Relaxed point defects in Cd2OSe (I-42d)

Each is one defect in a periodic cell, named by the atoms that it adds and removes. Nearby atoms may have rearranged, and its site needn't be the most stable one. Unless it was free, the lattice is the bulk crystal's, which may come from another functional.

Cd in place of one O atom (Cd25O11Se12, charge +3, atomic moments summing to 0.5 μB), loosely relaxed in r2SCAN:
48
Lattice="2.804 -8.4121 -5.4826 2.804 8.4121 -5.4826 8.4121 -2.804 5.4826" pbc="T T T"
O 5.574 2.761 -8.246
Se 8.657 -0.191 -8.052
O 5.539 -2.911 -8.024
Cd 6.978 -1.832 -6.798
Cd 4.19 -4.038 -6.645
Cd 4.28 1.919 -6.61
Se 5.772 -5.756 -5.523
O 2.823 -2.808 -5.469
O 8.428 -2.804 -5.456
Se 5.754 0.077 -5.52
Se 11.241 0.036 -5.415
Se 5.405 5.595 -5.442
Cd 12.924 -1.705 -4.306
Cd 4.005 -1.372 -4.28
Cd 7.434 -4.231 -4.124
Cd 9.334 -1.39 -4.094
Cd 7.475 1.461 -4.082
Cd 3.712 4.162 -3.964
Cd 4.413 -6.855 -3.679
Cd 12.615 -4.555 -3.71
O 2.907 -0.01 -2.901
O 8.448 -5.67 -2.783
Se 5.556 -2.894 -2.795
Se 5.656 2.862 -2.807
O 8.411 0.024 -2.721
Se 11.063 2.782 -2.748
Se 11.133 -2.666 -2.529
Cd 1.642 -1.287 -1.78
Cd 4.331 0.99 -1.562
Cd 6.998 -1.109 -1.475
Cd 6.963 4.689 -1.453
Cd 7.002 -6.524 -1.402
Cd 9.772 -4.734 -1.335
Cd 4.13 -4.497 -1.27
Cd 9.739 1.007 -1.278
O 5.6 -5.583 -0.055
Se 8.419 -2.857 -0.085
O 5.638 -0.034 -0.121
Se 8.356 2.914 -0.073
O 11.161 0.044 0.065
Cd 4.513 -1.418 1.103
Cd 6.605 1.398 1.227
Cd 6.626 -4.162 1.288
Cd 10.157 -1.486 1.288
Cd 10.215 -6.858 1.481
O 5.507 -2.784 2.567
Se 8.479 0.074 2.62
Cd 6.732 -1.439 3.649

Cd in place of one Se atom (Cd25O12Se11, charge +2), loosely relaxed in r2SCAN:
48
Lattice="2.804 -8.4121 -5.4826 2.804 8.4121 -5.4826 8.4121 -2.804 5.4826" pbc="T T T"
O 5.652 -2.846 -8.199
Se 8.261 0.026 -8.117
Cd 4.102 2.077 -7.003
Cd 4.195 -3.877 -6.885
Cd 7.212 -2.053 -6.946
Se 5.616 -5.627 -5.498
O 8.499 -2.896 -5.452
O 14.004 -2.804 -5.486
Se 11.136 -0.085 -5.483
O 2.806 2.829 -5.463
Cd 5.65 0.005 -5.429
Cd 3.803 -6.988 -4.157
Cd 7.381 -4.276 -4.128
Cd 13.07 -4.214 -4.089
Cd 3.895 4.206 -4.134
Cd 3.508 -1.581 -3.977
Cd 9.493 -1.526 -4.009
Cd 7.756 1.607 -3.986
Se 5.646 -2.634 -2.918
O 2.852 -5.539 -2.764
O 2.764 0.016 -2.766
Se 5.634 2.659 -2.83
O 8.367 5.601 -2.754
O 8.399 -5.627 -2.738
O 8.448 -0.017 -2.747
Se 11.387 -2.806 -2.601
Cd 4.29 -4.451 -1.458
Cd 7.028 -6.648 -1.363
Cd 9.796 -4.587 -1.409
Cd 1.337 -1.025 -1.384
Cd 6.965 -0.935 -1.359
Cd 4.172 0.982 -1.354
Cd 7.071 4.448 -1.397
Cd 9.783 1.075 -1.317
O 11.18 -5.655 -0.055
O 5.655 -5.498 -0.065
Se 8.442 -2.741 -0.114
Se 2.818 -2.769 -0.039
O 5.55 -0.01 0.044
Se 8.428 2.795 0.096
Cd 10.114 -7.084 1.266
Cd 6.7 -4.055 1.308
Cd 4.496 -1.359 1.448
Cd 10.139 -1.371 1.363
Cd 6.618 1.359 1.399
Se 8.384 -5.619 2.681
Se 8.371 -0.035 2.766
Cd 6.97 -1.819 4.113

Cd in place of one Se atom (Cd25O12Se11, charge +4), loosely relaxed in r2SCAN:
48
Lattice="2.804 -8.4121 -5.4826 2.804 8.4121 -5.4826 8.4121 -2.804 5.4826" pbc="T T T"
O 5.522 2.8 -8.177
O 5.636 -2.841 -8.101
Se 8.081 -0.109 -8.1
Cd 3.902 2.051 -6.967
Cd 4.184 -3.882 -6.817
Cd 7.024 -1.983 -6.644
O 8.632 -2.952 -5.529
O 13.903 -2.824 -5.477
Se 11.061 -0.04 -5.534
Se 5.513 -5.614 -5.318
Cd 7.556 -4.38 -4.329
Cd 9.254 1.493 -4.206
Cd 3.662 -7.049 -4.087
Cd 3.321 -1.458 -4.073
Cd 3.804 4.331 -4.149
Cd 13.073 -4.252 -4.03
Se 5.894 -1.929 -3.962
Cd 9.585 -1.709 -3.978
Cd 6.458 0.567 -3.781
O 8.424 -5.722 -2.892
Se 5.557 2.722 -2.922
O 8.467 -0.031 -2.798
O 2.681 0.071 -2.756
Se 11.109 2.814 -2.729
Se 11.415 -2.922 -2.486
Cd 6.915 -6.72 -1.748
Cd 9.769 -4.786 -1.483
Cd 7.125 4.435 -1.526
Cd 6.869 -1.193 -1.399
Cd 1.303 -0.925 -1.353
Cd 4.056 1.107 -1.33
Cd 4.041 -4.845 -1.168
Cd 9.613 1.07 -1.155
O 5.821 -5.465 -0.208
Se 2.788 -2.799 -0.201
Se 8.498 -2.796 -0.24
O 5.475 -0.102 -0.114
O 11.099 -5.712 -0.009
O 11.138 0.072 0.083
Se 8.342 2.86 0.151
Cd 6.688 -3.897 1.219
Cd 10.07 -7.103 1.335
Cd 6.628 1.185 1.263
Cd 4.341 -1.355 1.37
Cd 10.027 -1.312 1.39
O 5.523 -2.737 2.629
Se 8.302 -0.03 2.855
Cd 6.907 -1.869 4.095

Cd in place of one Se atom (Cd25O12Se11, charge -2), loosely relaxed in r2SCAN:
48
Lattice="2.804 -8.4121 -5.4826 2.804 8.4121 -5.4826 8.4121 -2.804 5.4826" pbc="T T T"
O 5.718 -2.837 -8.25
Se 8.345 -0.019 -8.21
Cd 4.293 -3.714 -6.817
Cd 7.074 -1.941 -6.684
Cd 4.228 1.895 -6.669
Se 5.597 -5.619 -5.466
O 8.578 -2.993 -5.45
O 13.996 -2.8 -5.488
Cd 5.567 -0.116 -5.497
Se 11.121 -0.035 -5.533
Cd 7.566 1.32 -4.292
Cd 3.792 -7.009 -4.108
Cd 7.328 -4.164 -4.092
Cd 13.076 -4.217 -4.054
Cd 9.411 -1.472 -4.095
Cd 3.553 -1.426 -4.117
Cd 3.921 4.157 -4.086
O 2.747 -5.593 -2.784
O 8.408 -5.583 -2.785
Se 5.504 -2.725 -2.765
Se 5.734 2.681 -2.804
Se 11.314 -2.752 -2.731
O 2.76 0.036 -2.69
O 8.432 -0.008 -2.742
Cd 7.008 -6.629 -1.459
Cd 9.831 -4.537 -1.462
Cd 4.157 -4.615 -1.401
Cd 6.985 -0.983 -1.395
Cd 4.213 1.057 -1.368
Cd 9.787 1.066 -1.392
Cd 7.106 4.466 -1.415
Cd 1.381 -1.032 -1.336
O 11.118 -5.651 -0.055
O 5.673 -5.537 -0.084
Se 8.448 -2.747 -0.056
Se 2.831 -2.797 -0.006
O 5.599 0.013 0.02
O 11.126 0.125 0.05
Se 8.473 2.803 0.071
Cd 10.11 -7.085 1.286
Cd 6.668 -4.138 1.293
Cd 4.554 -1.368 1.398
Cd 10.197 -1.348 1.383
Cd 6.659 1.392 1.383
Se 8.414 -5.575 2.696
O 5.621 -2.799 2.706
Se 8.43 0.038 2.82
Cd 6.995 -1.775 4.11

Cd in place of one Se atom (Cd25O12Se11, charge -1, atomic moments summing to 0.5 μB), relaxed in r2SCAN:
48
Lattice="2.804 -8.4121 -5.4826 2.804 8.4121 -5.4826 8.4121 -2.804 5.4826" pbc="T T T"
O 5.692 -2.829 -8.216
Se 8.357 0.004 -8.219
O 5.577 2.807 -8.219
Cd 4.255 -3.765 -6.827
Cd 7.148 -1.929 -6.818
Cd 4.153 1.901 -6.787
Se 5.603 -5.608 -5.458
O 8.53 -2.936 -5.461
O 14 -2.802 -5.485
Cd 5.579 -0.105 -5.47
Se 11.139 -0.055 -5.516
Cd 7.593 1.35 -4.266
Cd 3.79 -7.003 -4.122
Cd 7.349 -4.179 -4.089
Cd 13.073 -4.227 -4.075
Cd 9.436 -1.477 -4.069
Cd 3.534 -1.435 -4.102
Cd 3.916 4.167 -4.067
O 8.408 -5.588 -2.77
Se 5.547 -2.67 -2.817
Se 5.717 2.671 -2.812
Se 11.313 -2.796 -2.709
O 2.758 0.043 -2.701
O 8.454 0.001 -2.74
Cd 7.028 -6.633 -1.42
Cd 9.81 -4.567 -1.415
Cd 4.216 -4.543 -1.434
Cd 6.999 -0.952 -1.384
Cd 4.202 1.052 -1.358
Cd 9.795 1.073 -1.365
Cd 7.076 4.471 -1.409
Cd 1.378 -1.03 -1.344
O 5.667 -5.522 -0.094
Se 8.442 -2.745 -0.059
O 11.131 -5.671 -0.034
Se 2.819 -2.803 -0.012
O 5.589 0.012 0.022
O 11.174 0.089 0.051
Se 8.451 2.802 0.071
Cd 10.113 -7.098 1.311
Cd 6.668 -4.138 1.301
Cd 4.559 -1.386 1.385
Cd 10.168 -1.347 1.388
Cd 6.642 1.39 1.386
Se 8.414 -5.585 2.7
O 5.601 -2.813 2.711
Se 8.407 0.026 2.809
Cd 6.985 -1.8 4.105
